Relaxed structures: P63/mmc Ti3AlC2(0001) on Pnma GeSe(100)

9 cells of Ti3AlC2(0001) on 4 of GeSe(100), with [2-1-10] along [021]; the film is strained by −0.6% and −5.0% in the plane and +1.7% along its normal. The learned potential PET-MAD placed the film on the substrate, for up to three pairs of terminations. DFT then relaxed up to 6 Å on each side of the interface, with the rest of the substrate held and the rest of the film rigid, and the same atoms of each slab alone.

The interface (18 Al, 36 C, 40 Ge, 40 Se and 54 Ti atoms), relaxed in r2SCAN+rVV10:
188
Lattice="7.5709 4.5711 0 -7.5709 4.5711 0 0 0 57.6" pbc="T T F"
Ge -0.952 2.819 7.122
Ge 2.833 2.819 7.122
Ge -0.952 7.391 7.122
Ge 2.833 7.391 7.122
Se -6.628 4.536 7.335
Se -2.842 4.536 7.335
Se 0.943 4.536 7.335
Se 4.729 4.536 7.335
Se -0.948 2.262 9.595
Se 2.837 2.262 9.595
Se -0.948 6.833 9.595
Se 2.837 6.833 9.595
Ge -6.627 5.123 9.811
Ge -2.841 5.123 9.811
Ge 0.944 5.123 9.811
Ge 4.729 5.123 9.811
Ge -4.732 4.04 12.639
Ge -0.946 4.04 12.639
Ge 2.839 4.04 12.639
Ge 6.625 4.04 12.639
Se -2.839 2.337 12.907
Se 0.946 2.337 12.907
Se -2.839 6.908 12.907
Se 0.946 6.908 12.907
Se -4.732 4.623 15.135
Se -0.946 4.623 15.135
Se 2.839 4.623 15.135
Se 6.625 4.623 15.135
Ge -2.839 1.754 15.403
Ge 0.946 1.754 15.403
Ge -2.839 6.325 15.403
Ge 0.946 6.325 15.403
Ge -0.946 2.817 18.091
Ge 2.839 2.817 18.091
Ge -0.946 7.388 18.091
Ge 2.839 7.388 18.091
Se -6.625 4.519 18.359
Se -2.839 4.519 18.359
Se 0.946 4.519 18.359
Se 4.732 4.519 18.359
Se -0.946 2.234 20.587
Se 2.839 2.234 20.587
Se -0.946 6.805 20.587
Se 2.839 6.805 20.587
Ge -6.625 5.103 20.855
Ge -2.839 5.103 20.855
Ge 0.946 5.103 20.855
Ge 4.732 5.103 20.855
Ge -4.732 4.04 23.543
Ge -0.946 4.04 23.543
Ge 2.839 4.04 23.543
Ge 6.625 4.04 23.543
Se -2.839 2.337 23.811
Se 0.946 2.337 23.811
Se -2.839 6.908 23.811
Se 0.946 6.908 23.811
Se -4.732 4.623 26.039
Se -0.946 4.623 26.039
Se 2.839 4.623 26.039
Se 6.625 4.623 26.039
Ge -2.839 1.754 26.307
Ge 0.946 1.754 26.307
Ge -2.839 6.325 26.307
Ge 0.946 6.325 26.307
Ge 2.882 3.275 28.386
Ge -0.845 7.818 28.415
Ge -0.916 3.459 28.707
Se 4.791 4.721 29.074
Se -6.59 4.748 29.215
Se 1.036 4.788 29.221
Se -2.774 5.07 29.514
Ge -4.641 3.256 29.628
Ge -2.269 6.093 31.902
Ge 2.835 4.902 32.02
Ge -0.176 0.666 32.056
Ge 5.223 3.978 32.059
Se 2.412 2.309 32.233
Se -1.265 3.068 32.25
Se 0.138 6.55 32.244
Se -4.737 3.581 32.31
Ti -3.184 3.565 34.234
Ti -5.764 5.089 34.191
Ti -0.724 5.088 34.226
Ti 1.844 6.592 34.207
Ti 1.817 3.565 34.315
Ti 4.366 5.057 34.317
Ti -3.262 6.647 34.278
Ti -0.712 8.129 34.275
Ti -0.713 2.019 34.396
C -4.061 5.087 35.331
C 3.534 6.622 35.345
C 1.001 8.123 35.342
C 1.004 2.039 35.399
C -1.524 3.57 35.419
C 3.501 3.574 35.406
C 0.979 5.1 35.355
C 6.039 5.068 35.44
C -1.542 6.603 35.364
Ti -4.889 3.567 36.648
Ti 0.17 0.5 36.684
Ti -2.375 2.046 36.702
Ti 2.678 2.029 36.683
Ti 0.153 3.575 36.695
Ti 5.207 3.554 36.694
Ti -2.374 5.09 36.666
Ti 2.67 5.106 36.682
Ti 0.162 6.61 36.653
C -0.676 2.038 37.988
C -3.207 3.569 37.977
C 1.843 3.565 37.982
C -5.725 5.084 37.98
C -0.681 5.094 37.975
C 4.364 5.086 37.983
C -3.207 6.61 37.991
C 1.843 6.619 37.97
C -0.679 8.131 37.986
Ti 1.017 2.042 39.085
Ti -1.507 3.566 39.085
Ti 3.54 3.566 39.085
Ti -4.03 5.09 39.085
Ti 1.017 5.09 39.085
Ti 6.064 5.09 39.085
Ti -1.507 6.613 39.085
Ti 3.54 6.613 39.085
Ti 1.017 8.137 39.085
Al 0.186 0.52 41.387
Al -2.338 2.044 41.387
Al 2.71 2.044 41.387
Al -4.861 3.567 41.387
Al 0.186 3.567 41.387
Al 5.233 3.567 41.387
Al -2.338 5.091 41.387
Al 2.71 5.091 41.387
Al 0.186 6.615 41.387
Ti 1.017 2.045 43.687
Ti -1.506 3.569 43.687
Ti 3.541 3.569 43.687
Ti -4.03 5.093 43.687
Ti 1.017 5.093 43.687
Ti 6.065 5.093 43.687
Ti -1.506 6.616 43.687
Ti 3.541 6.616 43.687
Ti 1.017 8.14 43.687
C -0.677 2.045 44.803
C -3.2 3.569 44.803
C 1.847 3.569 44.803
C -5.724 5.092 44.803
C -0.677 5.092 44.803
C 4.37 5.092 44.803
C -3.2 6.616 44.803
C 1.847 6.616 44.803
C -0.677 8.14 44.803
Ti 0.157 0.522 46.107
Ti -2.367 2.045 46.107
Ti 2.68 2.045 46.107
Ti -4.891 3.569 46.107
Ti 0.157 3.569 46.107
Ti 5.204 3.569 46.107
Ti -2.367 5.093 46.107
Ti 2.68 5.093 46.107
Ti 0.157 6.617 46.107
C 0.993 2.043 47.408
C -1.53 3.567 47.408
C 3.517 3.567 47.408
C -4.054 5.09 47.408
C 0.994 5.09 47.408
C 6.041 5.09 47.408
C -1.53 6.614 47.408
C 3.517 6.614 47.408
C 0.994 8.138 47.408
Ti -0.699 2.043 48.526
Ti -3.223 3.567 48.526
Ti 1.824 3.567 48.526
Ti -5.747 5.091 48.526
Ti -0.699 5.091 48.526
Ti 4.348 5.091 48.526
Ti -3.223 6.614 48.526
Ti 1.824 6.614 48.526
Ti -0.699 8.138 48.526
Al 0.114 0.52 50.79
Al -2.41 2.044 50.79
Al 2.638 2.044 50.79
Al -4.933 3.567 50.79
Al 0.114 3.567 50.79
Al 5.161 3.567 50.79
Al -2.41 5.091 50.79
Al 2.638 5.091 50.79
Al 0.114 6.615 50.79

The strained slab of P63/mmc Ti3AlC2(0001) alone (18 Al, 36 C and 54 Ti atoms), relaxed in r2SCAN+rVV10:
108
Lattice="7.5709 4.5711 0 -7.5709 4.5711 0 0 0 30.24" pbc="T T F"
Ti -0.728 2.171 6.894
Ti -3.251 3.695 6.894
Ti 1.796 3.695 6.894
Ti -5.775 5.219 6.894
Ti -0.728 5.219 6.894
Ti 4.319 5.219 6.894
Ti -3.252 6.742 6.894
Ti 1.796 6.742 6.894
Ti -0.728 8.266 6.894
C 0.966 2.171 7.964
C -1.558 3.695 7.964
C 3.489 3.695 7.964
C -4.081 5.219 7.964
C 0.966 5.219 7.964
C 6.013 5.219 7.964
C -1.558 6.742 7.964
C 3.489 6.742 7.964
C 0.966 8.266 7.964
Ti 0.129 0.647 9.292
Ti -2.394 2.171 9.292
Ti 2.653 2.171 9.292
Ti -4.918 3.695 9.292
Ti 0.129 3.695 9.292
Ti 5.176 3.695 9.292
Ti -2.394 5.219 9.292
Ti 2.653 5.219 9.292
Ti 0.129 6.742 9.292
C -0.706 2.171 10.589
C -3.23 3.695 10.589
C 1.818 3.695 10.589
C -5.753 5.219 10.589
C -0.706 5.219 10.589
C 4.341 5.219 10.589
C -3.23 6.742 10.589
C 1.817 6.742 10.589
C -0.706 8.266 10.589
Ti 0.99 2.171 11.69
Ti -1.534 3.695 11.69
Ti 3.514 3.695 11.69
Ti -4.057 5.219 11.69
Ti 0.99 5.219 11.69
Ti 6.037 5.219 11.69
Ti -1.534 6.742 11.69
Ti 3.514 6.742 11.69
Ti 0.99 8.266 11.69
Al 0.159 0.649 13.991
Al -2.364 2.173 13.991
Al 2.683 2.173 13.991
Al -4.888 3.696 13.991
Al 0.159 3.696 13.991
Al 5.207 3.696 13.991
Al -2.364 5.22 13.991
Al 2.683 5.22 13.991
Al 0.159 6.744 13.991
Ti 0.991 2.174 16.292
Ti -1.533 3.698 16.292
Ti 3.514 3.698 16.292
Ti -4.057 5.222 16.292
Ti 0.991 5.222 16.292
Ti 6.038 5.222 16.292
Ti -1.533 6.746 16.292
Ti 3.514 6.745 16.292
Ti 0.991 8.269 16.292
C -0.704 2.174 17.407
C -3.227 3.698 17.407
C 1.82 3.698 17.407
C -5.751 5.221 17.407
C -0.703 5.221 17.407
C 4.344 5.221 17.407
C -3.227 6.745 17.407
C 1.82 6.745 17.407
C -0.704 8.269 17.407
Ti 0.13 0.651 18.712
Ti -2.394 2.174 18.712
Ti 2.653 2.174 18.712
Ti -4.918 3.698 18.712
Ti 0.13 3.698 18.712
Ti 5.177 3.698 18.712
Ti -2.394 5.222 18.712
Ti 2.653 5.222 18.712
Ti 0.13 6.746 18.712
C 0.967 2.172 20.013
C -1.557 3.696 20.013
C 3.49 3.696 20.013
C -4.08 5.22 20.013
C 0.967 5.22 20.013
C 6.014 5.22 20.013
C -1.557 6.743 20.013
C 3.49 6.743 20.013
C 0.967 8.267 20.013
Ti -0.726 2.172 21.13
Ti -3.25 3.696 21.13
Ti 1.798 3.696 21.13
Ti -5.773 5.22 21.13
Ti -0.726 5.22 21.13
Ti 4.321 5.22 21.13
Ti -3.25 6.743 21.13
Ti 1.798 6.743 21.13
Ti -0.726 8.267 21.13
Al 0.087 0.649 23.394
Al -2.437 2.173 23.394
Al 2.611 2.173 23.394
Al -4.96 3.696 23.394
Al 0.087 3.696 23.394
Al 5.134 3.696 23.394
Al -2.437 5.22 23.394
Al 2.611 5.22 23.394
Al 0.087 6.744 23.394
